Relaxed structures: Er3Si5 on Si(001), with segregated P

The contact is strained to fit the semiconductor's face, in one or more orientations, and the learned potential PET-MAD chose the terminations. DFT then relaxed each cell, with the semiconductor's middle held.

A periodic cell with two interfaces (Er30P2Si140), relaxed in r2SCAN:
172
Lattice="7.6929 0 0 0 11.5393 0 -3.8569 0.0461 37.9006" pbc="T T T"
Si 0 1.923 0.68
Si 3.846 1.923 0.68
Si 0 5.77 0.68
Si 3.846 5.77 0.68
Si 0 9.616 0.68
Si 3.846 9.616 0.68
Si 1.923 1.923 2.04
Si 5.77 1.923 2.04
Si 1.923 5.77 2.04
Si 5.77 5.77 2.04
Si 1.923 9.616 2.04
Si 5.77 9.616 2.04
Si 1.923 3.846 3.4
Si 5.77 3.846 3.4
Si 1.923 7.693 3.4
Si 5.77 7.693 3.4
Si 1.923 11.539 3.4
Si 5.77 11.539 3.4
Si 0 3.846 4.76
Si 3.846 3.846 4.76
Si 0 7.693 4.76
Si 3.846 7.693 4.76
Si 0 11.539 4.76
Si 3.846 11.539 4.76
Si -0.001 1.914 6.141
Si 3.845 1.923 6.117
Si -0.001 5.764 6.116
Si 3.845 5.77 6.13
Si -0.001 9.624 6.147
Si 3.845 9.612 6.132
Si 1.936 1.923 7.496
Si 5.754 1.922 7.495
Si 1.909 5.767 7.485
Si 5.781 5.766 7.485
Si 1.932 9.602 7.515
Si 5.758 9.602 7.515
Si 1.927 3.849 8.863
Si 5.764 3.848 8.862
Si 1.887 7.667 8.888
Si 5.803 7.666 8.887
Si 1.979 11.542 8.87
Si 5.71 11.542 8.87
Si -0.002 3.832 10.237
Si 3.845 3.868 10.234
Si 3.845 7.658 10.217
P 3.845 0.011 10.307
Si -0.002 7.669 10.331
Si -0.002 11.532 10.267
Er 1.923 1.905 11.504
Er 5.766 1.906 11.504
Er 1.965 9.616 11.472
Er 5.724 9.616 11.472
Er 1.903 5.789 11.56
Er 5.785 5.788 11.56
Si 3.844 7.703 12.543
Si 3.844 3.823 12.584
Si -0.002 3.859 12.575
Si -0.002 11.353 12.635
Si -0.002 7.98 12.761
Si 3.844 1.747 13.69
Si 3.844 9.763 13.671
Si -0.002 1.885 13.795
Si -0.002 5.846 13.822
Si 3.844 5.781 13.827
Er 1.928 3.842 14.812
Er 5.761 3.842 14.812
Er 1.917 0.029 14.906
Er 5.771 0.029 14.906
Er 1.958 7.661 14.924
Er 5.73 7.661 14.923
Si -0.002 9.599 15.816
Si 3.844 9.63 16.02
Si 3.844 2.128 16.11
Si -0.003 2.183 16.186
Si -0.002 5.47 16.229
Si 3.845 5.52 16.21
Si -0.002 0.026 17.124
Si -0.002 7.663 17.145
Si 3.844 0.054 17.198
Si 3.844 7.663 17.218
Er 1.932 1.893 18.347
Er 5.755 1.892 18.347
Er 1.897 9.635 18.305
Er 5.791 9.635 18.305
Er 1.937 5.847 18.391
Er 5.751 5.847 18.391
Si -0.002 3.867 19.217
Si 3.844 3.885 19.265
Si -0.003 7.751 19.505
Si -0.002 11.526 19.499
Si 3.844 7.837 19.572
Si 3.844 11.408 19.56
Si 3.843 1.972 20.606
Si -0.003 5.74 20.646
Si -0.002 1.995 20.655
Si 3.844 5.755 20.752
Si -0.002 9.634 20.942
Er -1.92 3.869 21.734
Er 1.915 3.869 21.735
Er -1.943 0.069 21.787
Er 1.938 0.069 21.786
Er -1.921 7.681 21.788
Er 1.916 7.681 21.788
Si 3.844 9.593 22.773
Si 3.844 2.043 22.952
Si -0.002 2.066 23.021
Si -0.002 5.697 23.003
Si 3.844 4.225 23.894
Si 3.844 7.44 23.912
Si -0.003 7.976 23.912
Si -0.003 11.368 23.915
Si 3.843 0.031 24.04
Er -1.924 1.992 25.096
Er 1.92 1.991 25.096
Er -1.977 9.63 25.105
Er 1.973 9.631 25.106
Er -1.853 5.798 25.154
Er 1.85 5.798 25.156
Si -0.001 0.083 26.288
P -0.003 3.86 26.278
Si 3.845 3.903 26.279
Si -0.002 7.741 26.28
Si 3.845 7.694 26.291
Si 3.847 0.065 26.36
Si -0.006 2.035 27.675
Si 3.84 2.018 27.673
Si -0.007 5.743 27.666
Si 3.839 5.783 27.667
Si 3.839 9.631 27.677
Si -0.007 9.68 27.65
Si -1.932 1.98 29.048
Si 1.918 1.98 29.048
Si -1.936 5.804 29.04
Si 1.921 5.805 29.041
Si -1.92 9.663 29.041
Si 1.904 9.662 29.041
Si -1.93 0.049 30.403
Si 1.912 0.048 30.403
Si -1.934 3.893 30.417
Si 1.917 3.894 30.418
Si -1.92 7.736 30.397
Si 1.903 7.736 30.398
Si -0.009 0.046 31.775
Si 3.837 0.047 31.773
Si -0.009 3.895 31.778
Si 3.838 3.894 31.782
Si -0.009 7.737 31.777
Si 3.838 7.738 31.763
Si -0.01 1.969 33.141
Si 3.836 1.969 33.141
Si -0.01 5.816 33.141
Si 3.836 5.816 33.141
Si -0.01 9.662 33.141
Si 3.836 9.662 33.141
Si -1.934 1.969 34.501
Si 1.913 1.969 34.501
Si -1.934 5.816 34.501
Si 1.913 5.816 34.501
Si -1.934 9.662 34.501
Si 1.913 9.662 34.501
Si -1.934 0.046 35.861
Si 1.913 0.046 35.861
Si -1.934 3.893 35.861
Si 1.913 3.893 35.861
Si -1.934 7.739 35.861
Si 1.913 7.739 35.861
Si -0.01 0.046 37.221
Si 3.836 0.046 37.221
Si -0.01 3.893 37.221
Si 3.836 3.893 37.221
Si -0.01 7.739 37.221
Si 3.836 7.739 37.221

A periodic cell with two interfaces (Er16P2Si95), relaxed in r2SCAN:
113
Lattice="7.6929 0 0 0 7.6929 0 -0.0412 0.6597 38.266" pbc="T T T"
Si 0 1.923 0.68
Si 3.846 1.923 0.68
Si 0 5.77 0.68
Si 3.846 5.77 0.68
Si 1.923 1.923 2.04
Si 5.77 1.923 2.04
Si 1.923 5.77 2.04
Si 5.77 5.77 2.04
Si 1.923 3.846 3.4
Si 5.77 3.846 3.4
Si 1.923 7.693 3.4
Si 5.77 7.693 3.4
Si 0 3.846 4.76
Si 3.846 3.846 4.76
Si 0 7.693 4.76
Si 3.846 7.693 4.76
Si 3.826 1.939 6.121
Si 7.683 1.936 6.122
Si -0.006 5.746 6.134
Si 3.838 5.749 6.144
Si 5.751 1.937 7.47
Si 1.905 1.954 7.496
Si 1.906 5.723 7.52
Si 5.769 5.704 7.51
Si 1.893 7.698 8.79
Si 5.738 7.684 8.76
Si 5.762 3.788 8.943
Si 1.907 3.821 8.969
Si 3.825 7.649 10.1
Si 7.642 7.709 10.107
Si 3.847 3.767 10.352
Si 7.667 3.794 10.379
Si 7.569 5.869 11.537
Si 3.849 1.743 11.635
Si 3.869 5.801 11.56
Si -0.013 1.775 11.704
Si 1.867 6.288 12.698
Si 1.945 1.075 12.896
Si 5.73 1.112 12.971
Si 5.72 6.407 12.951
Si 3.276 2.906 14.604
Si 1.023 5.104 14.637
Er 0.501 2.23 15.23
Er 2.943 7.399 15.241
Si 5.196 1.66 15.286
Er 5.571 4.739 15.266
Si 7.543 7.025 15.527
P 2.855 4.699 16.079
Si 6.14 2.859 17.239
Si 1.104 7.946 17.327
Er 3.274 2.449 17.68
Er 0.712 5.054 17.838
Er 5.888 7.722 17.833
Si 5.064 4.863 18.074
Si 3.076 7.057 18.194
Si 0.407 2.219 18.3
Si 6.403 5.636 19.872
Si 3.721 0.885 20.064
Si 1.85 2.911 20.177
Er 6.138 2.773 20.332
Er 0.916 7.774 20.281
Er 3.513 5.417 20.455
Si 0.653 4.865 20.878
Si 5.709 7.591 20.893
Si 3.805 3.059 22.011
Si 7.144 0.531 22.721
Si 1.364 6.235 22.747
Er 6.229 5.427 22.899
Er 1.092 2.965 23.026
Er 3.776 7.98 23.082
Si 5.813 2.449 23.204
Si 3.33 5.057 23.338
P 6.846 3.621 24.989
Si 1.749 0.894 25.074
Er 3.857 3.061 25.166
Si 4.47 6.057 25.243
Er 6.58 0.729 25.487
Er 1.561 5.779 25.669
Si 0.979 2.92 26.195
Si 3.727 0.557 26.47
Er 5.895 4.649 27.301
Si 3.816 2.605 27.945
Si 3.721 6.443 27.989
Si 7.611 7.044 28.003
Si 0.004 1.848 28.153
Si 1.946 2.494 29.4
Si 5.705 2.499 29.389
Si 1.824 6.478 29.375
Si 5.658 6.589 29.419
Si 1.808 4.492 30.689
Si 5.729 4.531 30.694
Si 1.932 0.638 30.823
Si 5.736 0.695 30.882
Si 3.769 4.507 32.067
Si 7.63 4.51 32.116
Si 0.001 0.664 32.165
Si 3.809 0.656 32.197
Si 3.805 2.583 33.506
Si 7.652 2.583 33.506
Si 3.805 6.429 33.506
Si 7.652 6.429 33.506
Si 1.882 2.583 34.866
Si 5.728 2.583 34.866
Si 1.882 6.429 34.866
Si 5.728 6.429 34.866
Si 1.882 0.66 36.226
Si 5.728 0.66 36.226
Si 1.882 4.506 36.226
Si 5.728 4.506 36.226
Si -0.041 0.66 37.586
Si 3.805 0.66 37.586
Si -0.041 4.506 37.586
Si 3.805 4.506 37.586
